Relaxed surfaces of Tb3Dy2Se6 (C2/m)

Miller indices refer to the conventional cell with roughly a = 7.1 Å, b = 12.2 Å, c = 7.0 Å, beta = 109.5°. A slab's termination, or an adsorbate's site, needn't be the most stable one. Unless it was free, the lattice is the bulk crystal's, which may come from another functional.

A (131) slab with O added as an adsorbate (6 Dy, 1 O, 18 Se and 9 Tb atoms), relaxed in RPBE with the first 22 atoms held:
34
Lattice="9.179 0 0 3.6743 11.0232 0 0 0 21.2324" pbc="T T F"
Se 6.436 0.921 5.998
Se 0.935 2.758 6.297
Se 6.388 10.155 6.317
Se 4.622 4.549 6.375
Se 8.347 6.381 6.367
Se 11.849 8.308 6.389
Dy 7.356 3.687 6.638
Tb 9.099 9.169 6.638
Dy 3.676 11.004 6.611
Tb 3.691 1.831 6.666
Tb 1.896 5.516 6.724
Se 5.481 7.341 9.188
Se 9.091 0.036 9.33
Se 3.755 1.805 9.402
Tb 0.949 2.773 9.364
Se 7.336 3.594 9.359
Dy 4.625 4.588 9.367
Tb 8.26 6.432 9.366
Dy 11.896 8.276 9.366
Se 9.185 9.27 9.373
Tb 6.392 10.091 9.368
Se 1.86 5.523 9.545
Tb 9.114 0.054 12.086
Dy 3.572 1.789 12.128
Se 4.283 4.438 12.126
Se 8.539 6.607 12.137
Dy 9.227 9.285 12.108
Se 11.96 8.361 12.338
Se 10.031 2.719 12.403
Se 6.375 10.033 12.443
Tb 5.633 7.013 12.518
Tb 7.164 4.018 12.635
Se 6.352 0.977 12.837
O 6.392 5.55 13.809

A (131) slab with O added as an adsorbate (6 Dy, 1 O, 18 Se and 9 Tb atoms), relaxed in RPBE with the first 22 atoms held:
34
Lattice="9.179 0 0 3.6743 11.0232 0 0 0 21.2324" pbc="T T F"
Se 6.436 0.921 5.998
Se 0.935 2.758 6.297
Se 6.388 10.155 6.317
Se 4.622 4.549 6.375
Se 8.347 6.381 6.367
Se 11.849 8.308 6.389
Dy 7.356 3.687 6.638
Tb 9.099 9.169 6.638
Dy 3.676 11.004 6.611
Tb 3.691 1.831 6.666
Tb 1.896 5.516 6.724
Se 5.481 7.341 9.188
Se 9.091 0.036 9.33
Se 3.755 1.805 9.402
Tb 0.949 2.773 9.364
Se 7.336 3.594 9.359
Dy 4.625 4.588 9.367
Tb 8.26 6.432 9.366
Dy 11.896 8.276 9.366
Se 9.185 9.27 9.373
Tb 6.392 10.091 9.368
Se 1.86 5.523 9.545
O 7.918 6.685 11.48
Dy 3.791 1.796 12.148
Tb 12.583 11.009 12.093
Tb 5.596 7.33 12.154
Se 5.083 4.469 12.337
Se 2.75 8.187 12.333
Se 0.901 2.684 12.412
Dy 8.962 8.635 12.376
Se 6.3 10.131 12.36
Tb 7.954 4.828 12.626
Se 6.173 0.39 12.847
Se 7.662 6.963 14.411

A (131) slab with CO added as an adsorbate (1 C, 6 Dy, 1 O, 18 Se and 9 Tb atoms), relaxed in RPBE with the first 22 atoms held:
35
Lattice="9.179 0 0 3.6743 11.0232 0 0 0 21.2324" pbc="T T F"
Se 6.436 0.921 5.998
Se 0.935 2.758 6.297
Se 6.388 10.155 6.317
Se 4.622 4.549 6.375
Se 8.347 6.381 6.367
Se 11.849 8.308 6.389
Dy 7.356 3.687 6.638
Tb 9.099 9.169 6.638
Dy 3.676 11.004 6.611
Tb 3.691 1.831 6.666
Tb 1.896 5.516 6.724
Se 5.481 7.341 9.188
Se 9.091 0.036 9.33
Se 3.755 1.805 9.402
Tb 0.949 2.773 9.364
Se 7.336 3.594 9.359
Dy 4.625 4.588 9.367
Tb 8.26 6.432 9.366
Dy 11.896 8.276 9.366
Se 9.185 9.27 9.373
Tb 6.392 10.091 9.368
Se 1.86 5.523 9.545
Tb 5.443 7.345 12.01
Tb 9.137 0.006 12.066
Tb 7.4 3.699 12.095
Dy 9.164 9.179 12.095
Dy 3.632 1.884 12.223
Se 4.666 4.591 12.328
Se 10.081 2.715 12.386
Se 8.176 6.485 12.357
Se 11.898 8.312 12.356
Se 6.396 10.09 12.414
Se 6.428 0.91 12.684
C 3.447 2.006 14.708
O 3.315 2.094 15.849

A (131) slab with CO added as an adsorbate (1 C, 6 Dy, 1 O, 18 Se and 9 Tb atoms), relaxed in RPBE with the first 22 atoms held:
35
Lattice="9.179 0 0 3.6743 11.0232 0 0 0 21.2324" pbc="T T F"
Se 6.436 0.921 5.998
Se 0.935 2.758 6.297
Se 6.388 10.155 6.317
Se 4.622 4.549 6.375
Se 8.347 6.381 6.367
Se 11.849 8.308 6.389
Dy 7.356 3.687 6.638
Tb 9.099 9.169 6.638
Dy 3.676 11.004 6.611
Tb 3.691 1.831 6.666
Tb 1.896 5.516 6.724
Se 5.481 7.341 9.188
Se 9.091 0.036 9.33
Se 3.755 1.805 9.402
Tb 0.949 2.773 9.364
Se 7.336 3.594 9.359
Dy 4.625 4.588 9.367
Tb 8.26 6.432 9.366
Dy 11.896 8.276 9.366
Se 9.185 9.27 9.373
Tb 6.392 10.091 9.368
Se 1.86 5.523 9.545
Tb 5.436 7.352 12.011
Tb 9.153 0.011 12.065
Dy 3.685 1.873 12.122
Dy 9.169 9.195 12.095
Tb 7.444 3.73 12.19
Se 4.643 4.577 12.318
Se 8.18 6.528 12.342
Se 0.979 2.696 12.397
Se 11.9 8.318 12.358
Se 6.407 10.114 12.428
Se 6.407 0.901 12.702
C 7.553 3.938 14.7
O 7.633 4.078 15.84

A (131) slab (8 Dy, 24 Se and 12 Tb atoms), relaxed in r2SCAN+rVV10:
44
Lattice="9.0068 0 0 3.602 10.8191 0 0 0 24.0093" pbc="T T F"
Se 6.327 0.895 7.338
Se 0.927 2.704 7.579
Se 4.553 4.482 7.642
Se 11.661 8.141 7.649
Se 6.276 9.936 7.632
Se 8.181 6.267 7.65
Tb 3.637 1.784 7.935
Dy 7.212 3.593 7.918
Tb 1.877 5.415 7.924
Tb 8.957 9.016 7.911
Dy 3.614 10.805 7.925
Se 5.401 7.213 10.487
Se 8.935 0.022 10.617
Se 3.694 1.773 10.639
Tb 0.927 2.678 10.585
Se 7.19 3.517 10.598
Dy 4.551 4.52 10.562
Tb 8.068 6.316 10.591
Dy 2.735 8.135 10.575
Se 9.035 9.083 10.615
Tb 6.289 9.895 10.601
Se 1.822 5.418 10.679
Se 6.286 0.894 13.33
Dy 3.557 1.792 13.447
Se 9.925 2.795 13.412
Tb 7.181 3.634 13.424
Se 4.414 4.539 13.37
Se 8.179 6.291 13.392
Tb 5.42 7.237 13.409
Se 11.682 8.049 13.395
Dy 8.975 8.996 13.434
Tb 3.642 10.815 13.418
Se 6.309 9.919 13.522
Tb 6.231 0.897 16.086
Dy 9.903 2.72 16.091
Tb 4.471 4.528 16.074
Dy 8.096 6.327 16.084
Tb 2.753 8.116 16.098
Se 8.933 0.046 16.359
Se 3.555 1.83 16.367
Se 7.18 3.608 16.431
Se 5.434 7.196 16.378
Se 9.056 8.99 16.36
Se 10.788 5.418 16.671

A (10-1) slab (8 Dy, 24 Se and 12 Tb atoms), relaxed in r2SCAN+rVV10:
44
Lattice="8.0545 0 0 0 12.0889 0 0 0 24.0611" pbc="T T F"
Se 0.03 0 7.358
Se 3.987 0 7.591
Se 4.056 3.976 7.654
Se 8.019 3.993 7.666
Se 4.056 8.113 7.654
Se 8.019 8.095 7.666
Dy 2 2.017 7.94
Tb 6.022 6.044 7.908
Dy 2 10.072 7.94
Tb 6.046 1.961 7.961
Tb 6.046 10.128 7.961
Se 2.001 6.044 10.495
Tb 3.997 0 10.614
Se 1.935 1.959 10.647
Dy 0.018 4.046 10.57
Tb 3.995 4.024 10.596
Dy 0.018 8.043 10.57
Tb 3.995 8.065 10.596
Se 1.935 10.129 10.647
Se 6.085 1.965 10.671
Se 6.04 6.044 10.677
Se 6.085 10.124 10.671
Se 8.042 0 13.384
Se 4.093 4.085 13.414
Se 7.997 4.079 13.39
Tb 2.031 6.044 13.447
Se 4.093 8.004 13.414
Se 7.997 8.01 13.39
Tb 2.033 2.021 13.465
Dy 6.01 1.999 13.491
Tb 2.033 10.068 13.465
Dy 6.01 10.09 13.491
Se 4.026 0 13.566
Dy 4.027 4.028 16.121
Tb 8.036 4.083 16.1
Tb 8.036 8.006 16.1
Dy 4.027 8.061 16.121
Tb 0.006 0 16.153
Se 1.972 2.069 16.407
Se 6.063 2.051 16.395
Se 1.972 10.02 16.407
Se 6.063 10.038 16.395
Se 2.041 6.044 16.47
Se 5.998 6.044 16.703

A (11-1) slab (8 Dy, 24 Se and 12 Tb atoms), relaxed in r2SCAN+rVV10:
44
Lattice="8.0545 0 0 -4.0326 13.3659 0 0 0 25.6935" pbc="T T F"
Tb 4.003 12.963 8.009
Se 4.018 4.718 8.544
Se -1.951 11.398 8.456
Se 1.928 11.371 8.459
Se 0.013 4.694 8.551
Dy 2.033 3.144 9.564
Tb 6.023 3.13 9.568
Dy -0.02 9.727 9.644
Tb 4.024 9.756 9.66
Se 4.014 1.141 10.136
Se -2.008 7.836 10.057
Se 0.012 1.171 10.241
Se 1.992 7.855 10.163
Dy -0.03 6.091 11.012
Tb 4.043 6.114 11.01
Dy -2.001 12.684 11.113
Tb 1.988 12.673 11.153
Se 1.993 4.277 12.047
Se 6.068 4.266 12.064
Se -0.094 10.883 12.093
Se 4.091 10.888 12.123
Tb 4.039 2.409 12.846
Tb 1.988 9.138 12.847
Se 1.936 0.659 13.57
Se 6.122 0.664 13.6
Se -0.04 7.281 13.629
Se 4.035 7.27 13.647
Tb 0.007 12.24 14.54
Dy 3.996 12.229 14.581
Tb 1.985 5.433 14.684
Dy 6.058 5.457 14.681
Se 4.036 3.692 15.53
Se -2.039 10.376 15.452
Se -0.019 3.711 15.636
Se 2.013 10.406 15.557
Tb 2.004 1.791 16.034
Dy 6.048 1.82 16.049
Tb 0.004 8.417 16.126
Dy 3.995 8.404 16.13
Se 2.01 6.829 17.15
Se -2.04 6.853 17.143
Se 7.979 0.149 17.238
Se 4.099 0.176 17.235
Tb -2.008 11.95 17.685

A (021) slab (6 Dy, 18 Se and 9 Tb atoms), relaxed in r2SCAN+rVV10:
33
Lattice="6.9835 0 0 1.1593 8.9319 0 0 0 27.9885" pbc="T T F"
Se 7.973 7.889 7.671
Se 5.777 2.867 8.297
Tb 6.781 5.515 8.363
Dy 4.721 0.312 8.929
Se 4.462 6.683 8.952
Tb 3.584 4.039 9.717
Se 2.309 1.521 9.789
Dy 2.287 7.909 10.234
Se 1.143 5.322 10.703
Tb 6.993 2.702 10.996
Se 5.787 0.09 11.424
Se 4.7 3.989 12.176
Tb 3.467 1.365 12.518
Se 3.517 7.69 12.828
Dy 2.331 5.153 13.256
Se 1.173 2.576 13.668
Tb 0 0 13.994
Se 6.97 6.356 14.321
Dy 5.812 3.779 14.732
Se 4.625 1.242 15.161
Tb 4.676 7.567 15.471
Se 3.443 4.943 15.813
Se 2.356 8.842 16.565
Tb 1.149 6.229 16.993
Se 7 3.61 17.285
Dy 5.856 1.023 17.755
Se 5.834 7.411 18.199
Tb 4.559 4.893 18.271
Se 3.681 2.249 19.037
Dy 3.422 8.62 19.06
Tb 1.362 3.417 19.625
Se 2.366 6.065 19.691
Se 0.17 1.043 20.318

A (110) slab (4 Dy, 12 Se and 6 Tb atoms), relaxed in r2SCAN+rVV10:
22
Lattice="6.9805 0 0 -1.1667 6.8791 0 0 0 25.9971" pbc="T T F"
Se 4.811 0.86 7.674
Tb 0.066 2.264 8.451
Se 2.293 3.971 8.577
Dy 4.491 5.61 9.268
Se 1.198 0.097 9.564
Tb 3.48 1.777 10.069
Se 5.777 3.404 10.63
Dy 1.184 4.911 11.111
Se 3.495 6.437 11.62
Tb 0.001 1.174 12.04
Se 2.384 2.776 12.514
Se -0.064 5.878 13.483
Tb 3.486 0.601 13.957
Se 5.806 2.218 14.377
Dy 1.137 3.744 14.886
Se 3.524 5.25 15.367
Tb -1.159 6.877 15.928
Se 2.289 1.679 16.433
Dy 4.81 3.045 16.729
Se 0.027 4.683 17.42
Tb 2.254 6.391 17.546
Se 5.657 0.916 18.323

A (001) slab (4 Dy, 12 Se and 6 Tb atoms), relaxed in r2SCAN+rVV10:
22
Lattice="6.9805 0 0 -3.4873 6.047 0 0 0 28.5319" pbc="T T F"
Dy 2.319 0.008 8.171
Se 1.111 2.104 9.228
Se 4.731 0.014 9.263
Se 4.6 3.968 9.26
Tb 0.021 0.017 10.971
Tb 3.461 2.005 10.971
Tb -0.014 4.052 10.964
Se -1.136 2.025 12.638
Se 2.302 4.011 12.638
Se 2.305 0.034 12.696
Dy 4.672 0.009 14.268
Dy 4.635 4.018 14.264
Se 0.021 3.993 15.836
Se 0.024 0.016 15.894
Se 3.462 2.003 15.894
Tb -1.135 2.023 17.561
Tb 2.305 4.011 17.561
Tb -1.147 6.022 17.568
Se 4.707 0.059 19.271
Se 1.216 1.924 19.304
Se 4.576 4.014 19.269
Dy 0.008 4.02 20.36

A (11-1) slab (4 Dy, 12 Se and 6 Tb atoms), relaxed in r2SCAN+rVV10 with the first 8 atoms held:
22
Lattice="6.9805 0 0 2.3265 7.7112 0 0 0 24.8478" pbc="T T F"
Se 5.794 0.373 10.327
Dy 1.148 1.754 11.122
Tb 2.305 5.612 11.118
Se 3.502 3.113 11.996
Se 4.682 7.032 12.001
Tb 5.814 4.553 12.847
Se 6.946 2.074 13.692
Se 8.126 5.993 13.698
Tb 2.432 7.702 7.932
Se 2.31 1.43 8.469
Se 3.515 5.251 8.458
Dy 4.588 2.807 9.475
Tb 5.775 6.698 9.483
Se 6.984 4.187 10.152
Tb 2.326 3.482 14.632
Dy 3.503 7.375 14.636
Se 4.625 4.926 15.529
Se 3.427 1.054 15.606
Tb 5.878 2.404 16.197
Dy 7.059 6.308 16.19
Se 6.883 0.012 17.122
Se 8.015 3.902 17.119
